Relaxed structures from a DFT study of gaseous AgCl; name: silver monochloride

They can include metastable forms and fragments. An ion may have rearranged or come apart. Learned potentials proposed many of the starting structures.

The neutral form of AgCl (1 Ag and 1 Cl atoms, singlet), relaxed in ωB97X-D3(BJ):
2
pbc="F F F"
Ag -0.027 -0.423 -1.065
Cl 0.027 0.423 1.065

The cation of AgCl (1 Ag and 1 Cl atoms, charge +1, doublet), relaxed in ωB97X-D3(BJ):
2
pbc="F F F"
Ag -0.035 -0.447 -1.156
Cl 0.035 0.447 1.156

The anion of AgCl (1 Ag and 1 Cl atoms, charge -1, doublet), relaxed in ωB97X-D3(BJ):
2
pbc="F F F"
Ag -0.005 -0.473 -1.139
Cl 0.005 0.473 1.139
